Relaxed structures from a DFT study of Bi on Si's site at the 90° Shockley partial in Si (Fd-3m)

They can include metastable forms and reference structures, such as a clean host or a free molecule. Learned potentials proposed many of the starting structures, and made any amorphous part.

The defect in the dipole's cell (BiSi575, charge +1), relaxed in r2SCAN:
576
Lattice="18.8602 -18.9094 0.0129 21.0645 18.9094 -0.0214 0 0 15.3992" pbc="T T T"
Si 19.653 -16.152 0.016
Si 21.838 -15.347 0.019
Si 21.743 -12.99 0.013
Si 17.306 -12.194 0.015
Si 23.927 -12.161 0.012
Si 17.268 -9.828 0.011
Si 23.901 -9.82 0.008
Si 19.494 -9.048 0.01
Si 19.52 -6.689 0.011
Si 26.126 -6.7 0
Si 8.257 -5.877 0.009
Si 15.073 -5.889 0.004
Si 21.747 -5.902 0.008
Si 28.34 -5.936 0.023
Si 28.382 -3.591 0.031
Si 15.168 -3.524 0.003
Si 21.846 -3.544 0.008
Si 3.683 -2.758 0.019
Si 17.441 -2.753 0.004
Si 24.08 -2.758 -0.001
Si 17.736 -0.404 0.013
Si 1.089 0.394 0.028
Si 19.974 0.399 -0.006
Si 20.253 2.748 0.006
Si 7.344 2.792 0.001
Si 13.744 2.896 0.017
Si 29.268 3.441 -0.005
Si 22.501 3.544 0.005
Si 15.953 3.606 0.007
Si 29.348 5.841 0.021
Si 16.015 5.941 0.009
Si 22.612 5.902 0.004
Si 18.225 6.71 0.003
Si 24.856 6.679 0.005
Si 24.89 9.046 0.003
Si 11.644 9.062 -0.009
Si 18.248 9.056 0.005
Si 13.849 9.824 0.026
Si 20.456 9.846 -0.002
Si 27.124 9.832 0.012
Si 20.425 12.2 -0.005
Si 27.103 12.208 0.001
Si 16.021 12.94 -0.009
Si 22.632 12.993 -0.005
Si 22.541 15.351 -0.008
Si 18.117 16.112 -0.013
Si 3.354 -0.399 0.08
Si 7.632 0.429 0.071
Si 13.827 12.157 0.059
Si 30.598 -2.857 0.16
Si 13.349 0.614 0.263
Si 31.133 -0.608 0.661
Si 11.136 0.618 1.254
Si 33.343 -0.592 1.661
Si 11.72 -3.419 1.806
Si 10.58 2.869 1.76
Si 16.345 -16.16 1.941
Si 18.541 -15.345 1.944
Si 18.429 -12.988 1.938
Si 25.027 -12.958 1.923
Si 13.944 -12.206 1.938
Si 20.635 -12.198 1.937
Si 13.91 -9.821 1.929
Si 20.598 -9.842 1.933
Si 27.189 -9.819 1.907
Si 29.407 -9.096 1.926
Si 9.425 -9.028 1.942
Si 16.151 -9.041 1.939
Si 22.806 -9.046 1.934
Si 29.402 -6.776 1.934
Si 16.173 -6.669 1.941
Si 22.828 -6.697 1.932
Si 9.433 -6.625 1.93
Si 18.42 -5.899 1.937
Si 25.043 -5.921 1.926
Si 11.687 -5.817 1.869
Si 25.121 -3.573 1.927
Si 4.836 -3.533 1.948
Si 18.518 -3.537 1.94
Si 33.752 -2.89 1.931
Si 14.057 -2.698 1.908
Si 20.768 -2.75 1.931
Si 27.555 -0.468 1.88
Si 21.041 -0.399 1.914
Si 23.311 0.388 1.864
Si 37.718 0.389 1.913
Si 23.607 2.738 1.919
Si 4.083 2.761 1.933
Si 16.964 2.757 1.937
Bi 32.688 3.357 1.91
Si 19.189 3.547 1.933
Si 25.898 3.492 1.915
Si 6.232 3.609 1.905
Si 12.713 3.731 1.921
Si 19.295 5.901 1.929
Si 25.978 5.868 1.921
Si 12.736 6.038 1.931
Si 32.723 6.049 1.921
Si 14.95 6.739 1.935
Si 21.519 6.697 1.928
Si 8.345 6.768 1.862
Si 28.263 9.038 1.937
Si 14.954 9.065 1.946
Si 21.555 9.056 1.927
Si 17.153 9.846 1.929
Si 23.779 9.846 1.926
Si 17.119 12.188 1.928
Si 23.756 12.21 1.924
Si 19.313 12.979 1.923
Si 25.979 13.01 1.926
Si 19.221 15.326 1.915
Si 21.403 16.138 1.915
Si 21.092 18.497 1.925
Si 31.595 -6.011 2.022
Si 27.335 -2.817 1.957
Si 7.058 -2.703 1.956
Si 14.529 -0.37 2.009
Si 4.484 0.414 2
Si 16.746 0.403 1.961
Si 30.067 2.566 2.035
Si 28.237 6.638 1.96
Si 31.577 -3.684 2.093
Si 6.796 -0.337 2.107
Si 29.747 0.256 2.326
Si 11.234 -0.339 3.461
Si 34.286 0.283 3.702
Si 9.471 3.685 3.694
Si 26.09 -9.073 3.84
Si 12.794 -6.619 3.826
Si 10.659 -2.645 3.754
Si 24.279 -0.41 3.827
Si 36.595 -0.44 3.792
Si 1.11 0.402 3.846
Si 26.496 0.358 3.784
Si 13.685 2.784 3.827
Si 22.515 3.54 3.846
Si 22.624 5.903 3.848
Si 9.452 6.009 3.764
Si 24.87 6.685 3.845
Si 24.908 9.061 3.846
Si 20.416 12.19 3.85
Si 27.146 12.256 3.847
Si 22.622 12.983 3.847
Si 22.524 15.339 3.841
Si 18.12 16.127 3.841
Si 19.659 -16.148 3.87
Si 21.842 -15.341 3.87
Si 15.075 -12.999 3.868
Si 21.739 -12.992 3.862
Si 17.3 -12.207 3.862
Si 23.93 -12.194 3.857
Si 23.891 -9.852 3.856
Si 10.54 -9.83 3.877
Si 17.268 -9.842 3.86
Si 19.493 -9.058 3.859
Si 12.78 -9.017 3.851
Si 19.521 -6.698 3.857
Si 26.09 -6.746 3.851
Si 28.306 -6.048 3.855
Si 15.057 -5.863 3.865
Si 21.745 -5.906 3.857
Si 8.32 -5.796 3.865
Si 28.323 -3.742 3.867
Si 21.842 -3.552 3.853
Si 34.821 -3.613 3.881
Si 15.127 -3.487 3.87
Si 8.311 -3.383 3.854
Si 3.658 -2.767 3.864
Si 24.068 -2.765 3.85
Si 17.421 -2.74 3.867
Si 3.341 -0.407 3.87
Si 17.72 -0.391 3.922
Si 13.431 0.427 3.901
Si 19.991 0.397 3.873
Si 20.265 2.748 3.855
Si 26.935 2.693 3.893
Si 7.299 2.894 3.856
Si 36.278 3.545 3.854
Si 15.901 3.555 3.857
Si 29.342 5.834 3.915
Si 15.992 5.906 3.859
Si 18.207 6.688 3.853
Si 31.586 6.683 3.893
Si 11.644 6.773 3.852
Si 18.237 9.037 3.85
Si 11.639 9.092 3.859
Si 13.857 9.815 3.878
Si 20.446 9.835 3.852
Si 27.146 9.864 3.856
Si 13.842 12.137 3.91
Si 16.02 12.953 3.861
Si 30.46 -2.884 4.031
Si 34.119 2.626 4.018
Si 29.258 3.434 4.033
Si 7.706 0.604 4.123
Si 29.89 -0.641 4.548
Si 9.909 0.609 5.123
Si 27.678 -0.626 5.531
Si 10.448 2.853 5.627
Si 11.71 -3.428 5.739
Si 33.411 -0.457 5.726
Si 37.712 0.39 5.711
Si 8.359 6.747 5.714
Si 21.115 18.505 5.745
Si 16.339 -16.157 5.806
Si 18.538 -15.353 5.801
Si 18.422 -12.995 5.792
Si 25.026 -12.944 5.796
Si 13.948 -12.198 5.79
Si 20.629 -12.205 5.789
Si 20.591 -9.85 5.787
Si 13.918 -9.822 5.773
Si 27.194 -9.83 5.76
Si 22.798 -9.06 5.78
Si 29.4 -9.069 5.795
Si 9.42 -9.025 5.802
Si 16.155 -9.043 5.783
Si 16.181 -6.676 5.779
Si 22.815 -6.715 5.783
Si 29.395 -6.748 5.804
Si 9.431 -6.629 5.791
Si 31.6 -6.012 5.845
Si 18.426 -5.904 5.782
Si 25.025 -5.948 5.777
Si 11.681 -5.824 5.765
Si 4.821 -3.551 5.78
Si 25.081 -3.614 5.78
Si 18.529 -3.546 5.78
Si 27.29 -2.908 5.772
Si 20.778 -2.752 5.781
Si 33.703 -2.815 5.79
Si 7.028 -2.706 5.771
Si 14.018 -2.691 5.819
Si 21.056 -0.403 5.792
Si 4.322 0.408 5.822
Si 16.587 0.409 5.846
Si 23.293 0.4 5.776
Si 4.086 2.772 5.783
Si 16.951 2.751 5.785
Si 23.578 2.75 5.787
Si 19.185 3.54 5.777
Si 25.844 3.529 5.797
Si 32.856 3.513 5.833
Si 6.241 3.631 5.8
Si 12.659 3.585 5.753
Si 12.704 5.93 5.762
Si 19.293 5.898 5.777
Si 25.964 5.895 5.781
Si 32.793 5.889 5.781
Si 14.915 6.696 5.784
Si 21.52 6.687 5.774
Si 28.221 6.671 5.815
Si 14.937 9.035 5.799
Si 21.555 9.047 5.774
Si 28.254 9.057 5.789
Si 17.144 9.815 5.776
Si 23.779 9.834 5.773
Si 17.122 12.156 5.772
Si 23.752 12.198 5.769
Si 19.308 12.981 5.773
Si 25.972 12.995 5.771
Si 19.223 15.336 5.771
Si 21.409 16.142 5.768
Si 31.575 -3.691 5.901
Si 6.53 -0.372 5.883
Si 14.265 -0.331 5.947
Si 30.633 2.666 5.895
Si 31.228 0.359 6.174
Si 9.816 -0.37 7.308
Si 26.766 0.328 7.543
Si 10.409 -2.677 7.597
Si 24.444 -0.414 7.642
Si 34.521 0.364 7.603
Si 9.469 3.677 7.586
Si 9.444 5.999 7.641
Si 19.66 -16.151 7.724
Si 21.844 -15.346 7.721
Si 15.079 -12.995 7.718
Si 21.744 -12.989 7.714
Si 17.3 -12.199 7.717
Si 23.928 -12.16 7.712
Si 10.549 -9.857 7.717
Si 17.266 -9.834 7.713
Si 23.901 -9.819 7.708
Si 19.491 -9.05 7.711
Si 12.786 -9.047 7.699
Si 26.108 -9.04 7.686
Si 12.815 -6.661 7.675
Si 19.519 -6.69 7.712
Si 26.127 -6.701 7.701
Si 8.256 -5.874 7.713
Si 15.071 -5.893 7.705
Si 21.747 -5.902 7.709
Si 28.339 -5.936 7.724
Si 28.381 -3.592 7.733
Si 34.812 -3.643 7.689
Si 8.185 -3.503 7.7
Si 15.167 -3.527 7.704
Si 21.849 -3.544 7.709
Si 3.683 -2.757 7.72
Si 17.44 -2.755 7.705
Si 24.083 -2.756 7.702
Si 17.734 -0.406 7.713
Si 36.731 -0.416 7.664
Si 1.091 0.395 7.731
Si 19.972 0.398 7.696
Si 20.25 2.747 7.708
Si 27.016 2.689 7.667
Si 34.025 2.701 7.736
Si 7.345 2.792 7.7
Si 13.743 2.896 7.716
Si 29.326 3.431 7.748
Si 22.497 3.544 7.711
Si 15.951 3.607 7.706
Si 36.235 3.55 7.707
Si 29.361 5.83 7.721
Si 16.014 5.941 7.709
Si 22.613 5.902 7.705
Si 31.607 6.649 7.701
Si 11.648 6.739 7.682
Si 18.224 6.71 7.702
Si 24.857 6.68 7.709
Si 24.89 9.046 7.704
Si 11.644 9.061 7.691
Si 18.248 9.056 7.704
Si 13.849 9.822 7.726
Si 20.455 9.847 7.699
Si 27.124 9.831 7.716
Si 20.424 12.201 7.698
Si 27.103 12.207 7.702
Si 16.022 12.933 7.69
Si 22.632 12.993 7.695
Si 22.541 15.352 7.693
Si 18.107 16.128 7.689
Si 3.355 -0.399 7.781
Si 7.633 0.43 7.77
Si 13.827 12.154 7.759
Si 30.595 -2.861 7.858
Si 13.348 0.614 7.962
Si 31.134 -0.617 8.362
Si 11.136 0.619 8.954
Si 33.34 -0.614 9.358
Si 11.72 -3.42 9.505
Si 10.58 2.869 9.459
Si 16.336 -16.148 9.64
Si 18.536 -15.343 9.643
Si 18.431 -12.987 9.638
Si 25.028 -12.958 9.622
Si 13.9 -12.252 9.637
Si 20.637 -12.196 9.636
Si 13.895 -9.859 9.629
Si 20.601 -9.84 9.633
Si 27.189 -9.82 9.607
Si 16.135 -9.059 9.639
Si 29.406 -9.098 9.626
Si 9.429 -9.036 9.642
Si 22.808 -9.041 9.634
Si 29.4 -6.779 9.633
Si 16.167 -6.683 9.641
Si 22.834 -6.692 9.632
Si 9.435 -6.631 9.63
Si 18.414 -5.906 9.637
Si 25.049 -5.911 9.626
Si 11.687 -5.819 9.569
Si 25.137 -3.56 9.628
Si 4.836 -3.533 9.648
Si 18.516 -3.542 9.64
Si 33.748 -2.904 9.628
Si 20.767 -2.752 9.631
Si 14.056 -2.699 9.608
Si 21.041 -0.401 9.613
Si 27.607 -0.432 9.585
Si 23.312 0.388 9.564
Si 37.715 0.4 9.614
Si 23.614 2.737 9.618
Si 4.09 2.761 9.633
Si 16.96 2.757 9.636
Si 32.728 3.388 9.626
Si 19.184 3.548 9.633
Si 25.909 3.489 9.615
Si 6.238 3.61 9.604
Si 12.713 3.731 9.621
Si 32.724 5.804 9.619
Si 19.294 5.902 9.629
Si 25.986 5.866 9.62
Si 12.735 6.037 9.63
Si 14.95 6.738 9.635
Si 21.518 6.697 9.628
Si 8.345 6.768 9.562
Si 28.266 9.031 9.637
Si 14.954 9.065 9.646
Si 21.554 9.056 9.626
Si 17.154 9.843 9.629
Si 23.778 9.847 9.625
Si 17.12 12.184 9.627
Si 23.756 12.211 9.623
Si 19.311 12.985 9.622
Si 25.978 13.01 9.626
Si 19.214 15.335 9.614
Si 21.399 16.141 9.615
Si 21.087 18.499 9.625
Si 31.593 -6.015 9.721
Si 27.354 -2.79 9.658
Si 7.058 -2.7 9.656
Si 14.527 -0.371 9.709
Si 4.487 0.415 9.7
Si 16.744 0.403 9.661
Si 30.381 2.641 9.731
Si 28.247 6.63 9.659
Si 31.574 -3.691 9.791
Si 6.797 -0.335 9.806
Si 29.805 0.335 10.021
Si 11.234 -0.339 11.161
Si 34.254 0.328 11.37
Si 9.472 3.684 11.395
Si 26.091 -9.07 11.539
Si 12.777 -9.025 11.544
Si 26.092 -6.744 11.55
Si 12.793 -6.626 11.523
Si 24.072 -2.761 11.548
Si 10.659 -2.644 11.452
Si 24.288 -0.408 11.523
Si 36.57 -0.422 11.482
Si 1.113 0.403 11.542
Si 26.506 0.367 11.475
Si 33.995 2.698 11.499
Si 13.684 2.784 11.527
Si 22.51 3.54 11.539
Si 36.219 3.533 11.531
Si 22.624 5.903 11.546
Si 9.452 6.008 11.464
Si 31.605 6.64 11.55
Si 24.871 6.685 11.54
Si 24.908 9.061 11.543
Si 20.415 12.19 11.546
Si 27.146 12.255 11.545
Si 22.621 12.983 11.546
Si 22.523 15.339 11.539
Si 18.11 16.14 11.537
Si 19.668 -16.147 11.56
Si 21.849 -15.339 11.566
Si 15.072 -13.01 11.553
Si 21.741 -12.99 11.561
Si 17.295 -12.211 11.559
Si 23.932 -12.193 11.557
Si 10.548 -9.863 11.561
Si 23.893 -9.85 11.555
Si 17.266 -9.846 11.557
Si 19.491 -9.059 11.557
Si 19.521 -6.699 11.556
Si 28.307 -6.044 11.554
Si 15.055 -5.867 11.563
Si 21.746 -5.905 11.555
Si 8.319 -5.794 11.559
Si 28.328 -3.737 11.564
Si 21.846 -3.551 11.551
Si 34.821 -3.621 11.575
Si 15.126 -3.49 11.569
Si 8.311 -3.381 11.552
Si 3.658 -2.767 11.563
Si 17.419 -2.741 11.566
Si 3.343 -0.407 11.568
Si 17.719 -0.392 11.621
Si 13.43 0.427 11.6
Si 19.989 0.396 11.571
Si 20.262 2.748 11.552
Si 26.977 2.695 11.575
Si 7.3 2.894 11.557
Si 15.899 3.555 11.557
Si 29.355 5.822 11.614
Si 15.992 5.906 11.559
Si 18.206 6.688 11.553
Si 11.644 6.773 11.552
Si 18.237 9.038 11.551
Si 11.639 9.091 11.559
Si 13.856 9.814 11.578
Si 20.445 9.836 11.551
Si 27.146 9.863 11.551
Si 13.841 12.136 11.611
Si 16.021 12.948 11.561
Si 30.462 -2.875 11.726
Si 29.317 3.422 11.676
Si 7.707 0.605 11.823
Si 29.901 -0.625 12.229
Si 9.909 0.609 12.824
Si 27.686 -0.621 13.22
Si 10.448 2.853 13.328
Si 11.71 -3.428 13.437
Si 33.405 -0.461 13.392
Si 37.712 0.389 13.396
Si 32.855 3.514 13.431
Si 8.359 6.747 13.414
Si 21.115 18.505 13.438
Si 16.342 -16.157 13.462
Si 18.54 -15.352 13.481
Si 18.422 -12.994 13.486
Si 25.026 -12.944 13.496
Si 13.948 -12.197 13.474
Si 20.63 -12.204 13.487
Si 13.918 -9.821 13.467
Si 20.591 -9.849 13.485
Si 27.195 -9.83 13.459
Si 22.799 -9.059 13.479
Si 29.4 -9.069 13.494
Si 9.42 -9.025 13.475
Si 16.155 -9.043 13.479
Si 16.182 -6.676 13.477
Si 22.816 -6.714 13.481
Si 29.395 -6.748 13.502
Si 9.431 -6.629 13.48
Si 31.598 -6.009 13.545
Si 18.426 -5.903 13.48
Si 25.027 -5.946 13.475
Si 11.681 -5.824 13.46
Si 4.821 -3.551 13.479
Si 25.085 -3.611 13.477
Si 18.529 -3.545 13.478
Si 27.295 -2.902 13.468
Si 20.778 -2.752 13.477
Si 33.701 -2.817 13.476
Si 7.028 -2.706 13.469
Si 14.017 -2.691 13.517
Si 21.056 -0.403 13.488
Si 4.322 0.408 13.52
Si 16.587 0.409 13.545
Si 23.292 0.401 13.468
Si 4.086 2.772 13.481
Si 16.951 2.75 13.484
Si 23.578 2.751 13.473
Si 19.185 3.54 13.475
Si 25.844 3.529 13.463
Si 6.241 3.631 13.5
Si 12.659 3.585 13.454
Si 12.704 5.929 13.462
Si 19.293 5.898 13.476
Si 25.964 5.895 13.477
Si 32.794 5.891 13.467
Si 14.915 6.696 13.485
Si 21.52 6.687 13.472
Si 28.22 6.67 13.502
Si 14.937 9.035 13.5
Si 21.555 9.047 13.472
Si 28.254 9.057 13.484
Si 17.144 9.815 13.477
Si 23.779 9.834 13.471
Si 17.121 12.157 13.474
Si 23.752 12.198 13.467
Si 19.308 12.98 13.469
Si 25.972 12.994 13.469
Si 19.223 15.335 13.46
Si 21.409 16.142 13.465
Si 31.572 -3.688 13.598
Si 6.53 -0.372 13.582
Si 14.264 -0.331 13.646
Si 30.634 2.667 13.582
Si 31.228 0.362 13.872
Si 9.816 -0.371 15.008
Si 26.758 0.322 15.23
Si 34.168 2.632 15.198
Si 10.409 -2.678 15.295
Si 24.437 -0.415 15.336
Si 34.547 0.303 15.266
Si 26.974 2.688 15.347
Si 9.467 3.677 15.287
Si 9.443 5.999 15.341
Si 15.083 -12.981 15.403
Si 10.541 -9.824 15.4
Si 12.788 -9.039 15.391
Si 26.108 -9.04 15.385
Si 12.816 -6.655 15.372
Si 34.81 -3.634 15.385
Si 8.185 -3.504 15.397
Si 36.758 -0.438 15.354
Si 36.303 3.567 15.383
Si 11.647 6.74 15.382
Si 31.587 6.692 15.359
